Relaxed structures from a DFT study of SiClI3 adsorbed on Co/Si-terminated CoSi(100)

They can include metastable forms and reference structures, such as a clean host or a free molecule. Learned potentials proposed many of the starting structures, and made any amorphous part.

A slab (ClCo48I3Si49), relaxed in rev-vdW-DF2 with the first 48 atoms held:
101
Lattice="12.4992 0 0 -3.1248 9.3744 0 0 0 25" pbc="T T F"
Co 0 2.219 6
Co 6.25 2.219 6
Co 3.125 5.344 6
Co 9.374 5.344 6
Co 0 8.469 6
Co 6.25 8.469 6
Si 0.983 0 6.055
Si 7.232 0 6.055
Si 4.107 3.125 6.055
Si 10.357 3.125 6.055
Si 0.983 6.25 6.055
Si 7.232 6.25 6.055
Si 4.687 0.58 6.874
Si 10.937 0.58 6.874
Co 2.468 1.562 6.929
Co 8.718 1.562 6.929
Si 1.562 3.704 6.874
Si 7.812 3.704 6.874
Co -0.657 4.687 6.929
Co 5.593 4.687 6.929
Si -1.562 6.829 6.874
Si 4.687 6.829 6.874
Co 2.468 7.812 6.929
Co 8.718 7.812 6.929
Co 4.687 2.468 8.21
Co 10.937 2.468 8.21
Co 1.562 5.593 8.21
Co 7.812 5.593 8.21
Co -1.562 8.718 8.21
Co 4.687 8.718 8.21
Si 0.58 1.562 8.264
Si 6.829 1.562 8.264
Si 3.704 4.687 8.264
Si 9.954 4.687 8.264
Si 0.58 7.812 8.264
Si 6.829 7.812 8.264
Co 5.344 0 9.139
Co 11.594 0 9.139
Si 3.125 0.983 9.084
Si 9.374 0.983 9.084
Co 2.219 3.125 9.139
Co 8.469 3.125 9.139
Si 0 4.107 9.084
Si 6.25 4.107 9.084
Co -0.906 6.25 9.139
Co 5.344 6.25 9.139
Si 3.125 7.232 9.084
Si 9.374 7.232 9.084
Co 0.013 2.233 10.428
Co 6.256 2.21 10.431
Co 3.145 5.344 10.423
Co 9.386 5.346 10.43
Co 0.025 8.463 10.41
Co 6.267 8.464 10.42
Si 0.989 0.009 10.462
Si 4.105 3.109 10.502
Si 10.359 3.134 10.492
Si 0.993 6.246 10.482
Si 7.235 6.243 10.5
Si 4.109 9.37 10.487
Si 4.693 0.553 11.334
Si 10.951 0.571 11.319
Co 2.479 1.532 11.315
Co 8.729 1.532 11.303
Si 1.578 3.696 11.307
Si 7.818 3.686 11.306
Co 5.611 4.645 11.314
Si -1.544 6.812 11.305
Si 4.711 6.808 11.299
Co 2.497 7.791 11.32
Co 8.717 7.811 11.32
Co -0.651 4.694 11.351
Co -1.522 8.721 12.532
Co 4.696 2.449 12.625
Co 10.964 2.486 12.599
Co 1.615 5.612 12.596
Co 7.862 5.597 12.628
Co 4.757 8.73 12.6
Si 0.595 1.54 12.799
Si 6.826 1.51 12.839
Si 0.582 7.788 12.765
Si 3.737 4.645 12.867
Si 9.986 4.646 12.865
Si 6.867 7.787 12.857
Co 2.188 3.08 13.415
Co 8.448 3.05 13.416
Co 5.351 6.181 13.4
Si 9.465 7.177 13.416
Si 9.464 0.939 13.451
Si 6.33 4.027 13.466
Si 0.095 4.058 13.483
Co -0.908 6.186 13.537
Si 3.25 7.152 13.453
Co 2.228 9.224 13.487
Co 8.507 9.269 13.505
Si 3.146 0.914 13.59
Si 2.489 0.066 15.887
I 12.225 0.288 15.946
I -0.652 6.756 16.036
I 2.31 9.299 16.003
Cl 2.529 0.772 17.87

A slab (ClCo48I3Si49), relaxed in rev-vdW-DF2 with the first 48 atoms held:
101
Lattice="12.4992 0 0 -3.1248 9.3744 0 0 0 25" pbc="T T F"
Co 0 2.219 6
Co 6.25 2.219 6
Co 3.125 5.344 6
Co 9.374 5.344 6
Co 0 8.469 6
Co 6.25 8.469 6
Si 0.983 0 6.055
Si 7.232 0 6.055
Si 4.107 3.125 6.055
Si 10.357 3.125 6.055
Si 0.983 6.25 6.055
Si 7.232 6.25 6.055
Si 4.687 0.58 6.874
Si 10.937 0.58 6.874
Co 2.468 1.562 6.929
Co 8.718 1.562 6.929
Si 1.562 3.704 6.874
Si 7.812 3.704 6.874
Co -0.657 4.687 6.929
Co 5.593 4.687 6.929
Si -1.562 6.829 6.874
Si 4.687 6.829 6.874
Co 2.468 7.812 6.929
Co 8.718 7.812 6.929
Co 4.687 2.468 8.21
Co 10.937 2.468 8.21
Co 1.562 5.593 8.21
Co 7.812 5.593 8.21
Co -1.562 8.718 8.21
Co 4.687 8.718 8.21
Si 0.58 1.562 8.264
Si 6.829 1.562 8.264
Si 3.704 4.687 8.264
Si 9.954 4.687 8.264
Si 0.58 7.812 8.264
Si 6.829 7.812 8.264
Co 5.344 0 9.139
Co 11.594 0 9.139
Si 3.125 0.983 9.084
Si 9.374 0.983 9.084
Co 2.219 3.125 9.139
Co 8.469 3.125 9.139
Si 0 4.107 9.084
Si 6.25 4.107 9.084
Co -0.906 6.25 9.139
Co 5.344 6.25 9.139
Si 3.125 7.232 9.084
Si 9.374 7.232 9.084
Co 0.022 2.221 10.421
Co 6.26 2.22 10.43
Co 3.142 5.34 10.422
Co 9.402 5.34 10.409
Co 0.008 8.458 10.432
Co 6.261 8.482 10.428
Si 7.233 0.007 10.494
Si 4.11 3.118 10.501
Si 10.368 3.123 10.48
Si 0.986 6.246 10.49
Si 7.236 6.26 10.458
Si -2.143 9.359 10.5
Si 4.694 0.558 11.308
Si 10.949 0.574 11.302
Co 2.487 1.52 11.314
Co 8.721 1.57 11.348
Si 1.588 3.686 11.3
Si 7.826 3.686 11.304
Co -0.626 4.671 11.323
Co 5.592 4.686 11.322
Si -1.552 6.802 11.339
Si 4.703 6.819 11.322
Co 2.48 7.779 11.31
Co 8.726 7.785 11.307
Co 7.847 5.597 12.522
Co 4.738 2.471 12.629
Co 10.989 2.488 12.589
Co 1.633 5.607 12.61
Co -1.552 8.697 12.623
Co 4.715 8.736 12.602
Si 9.953 4.66 12.747
Si 0.574 7.75 12.85
Si 6.842 7.791 12.814
Si 0.613 1.523 12.863
Si 6.862 1.524 12.869
Si 3.747 4.662 12.857
Co 2.231 3.055 13.399
Si 0.129 4.02 13.447
Si 6.345 4.052 13.428
Co 2.199 9.297 13.418
Co 8.434 9.341 13.405
Si 3.205 0.902 13.465
Si 9.466 0.936 13.479
Co 8.471 3.065 13.533
Co -0.911 6.087 13.513
Co 5.386 6.139 13.514
Si 3.222 7.187 13.46
Si 9.374 7.181 13.548
Cl -1.063 6.189 15.766
Si 9.069 6.318 15.849
I 6.068 6.529 15.933
I 8.855 3.66 16.019
I 9.066 7.225 18.18

A slab (ClCo48I3Si49), relaxed in rev-vdW-DF2 with the first 48 atoms held:
101
Lattice="12.4992 0 0 -3.1248 9.3744 0 0 0 25" pbc="T T F"
Co 0 2.219 6
Co 6.25 2.219 6
Co 3.125 5.344 6
Co 9.374 5.344 6
Co 0 8.469 6
Co 6.25 8.469 6
Si 0.983 0 6.055
Si 7.232 0 6.055
Si 4.107 3.125 6.055
Si 10.357 3.125 6.055
Si 0.983 6.25 6.055
Si 7.232 6.25 6.055
Si 4.687 0.58 6.874
Si 10.937 0.58 6.874
Co 2.468 1.562 6.929
Co 8.718 1.562 6.929
Si 1.562 3.704 6.874
Si 7.812 3.704 6.874
Co -0.657 4.687 6.929
Co 5.593 4.687 6.929
Si -1.562 6.829 6.874
Si 4.687 6.829 6.874
Co 2.468 7.812 6.929
Co 8.718 7.812 6.929
Co 4.687 2.468 8.21
Co 10.937 2.468 8.21
Co 1.562 5.593 8.21
Co 7.812 5.593 8.21
Co -1.562 8.718 8.21
Co 4.687 8.718 8.21
Si 0.58 1.562 8.264
Si 6.829 1.562 8.264
Si 3.704 4.687 8.264
Si 9.954 4.687 8.264
Si 0.58 7.812 8.264
Si 6.829 7.812 8.264
Co 5.344 0 9.139
Co 11.594 0 9.139
Si 3.125 0.983 9.084
Si 9.374 0.983 9.084
Co 2.219 3.125 9.139
Co 8.469 3.125 9.139
Si 0 4.107 9.084
Si 6.25 4.107 9.084
Co -0.906 6.25 9.139
Co 5.344 6.25 9.139
Si 3.125 7.232 9.084
Si 9.374 7.232 9.084
Co 0.016 2.215 10.425
Co 6.263 2.21 10.427
Co 3.14 5.348 10.427
Co 9.383 5.346 10.429
Co 0.024 8.478 10.417
Co 6.268 8.464 10.421
Si 0.99 0.005 10.482
Si 4.107 3.114 10.491
Si 10.357 3.119 10.482
Si 7.234 6.247 10.5
Si 0.991 6.254 10.483
Si 4.112 9.37 10.488
Si 4.703 0.555 11.333
Si 10.953 0.565 11.323
Co 8.735 1.531 11.305
Si 1.58 3.698 11.317
Si 7.816 3.686 11.308
Co 5.607 4.648 11.304
Co -0.649 4.664 11.29
Si -1.55 6.812 11.289
Si 4.708 6.811 11.301
Co 2.49 7.8 11.334
Co 8.726 7.806 11.334
Co 2.474 1.552 11.354
Co 4.704 2.454 12.599
Co 10.975 2.492 12.597
Co 1.594 5.62 12.599
Co 7.847 5.598 12.623
Co -1.505 8.707 12.568
Co 4.759 8.732 12.602
Si 0.592 1.534 12.799
Si 6.835 1.519 12.834
Si 3.721 4.643 12.833
Si 9.973 4.655 12.846
Si 0.604 7.789 12.822
Si 6.868 7.781 12.856
Co 8.448 3.052 13.421
Si 0.069 4.072 13.426
Co -0.911 6.186 13.403
Co 5.337 6.179 13.403
Si 9.471 0.945 13.458
Co 2.19 3.063 13.5
Si 6.321 4.033 13.466
Si 3.247 7.158 13.464
Si 9.485 7.163 13.453
Co 2.244 9.25 13.505
Co 8.503 9.278 13.513
Si 3.17 0.89 13.56
I 5.414 0.074 16.023
I 12.242 0.176 15.978
Si 2.511 0.686 16.042
I 2.383 3.3 16.068
Cl 2.507 0.175 18.093
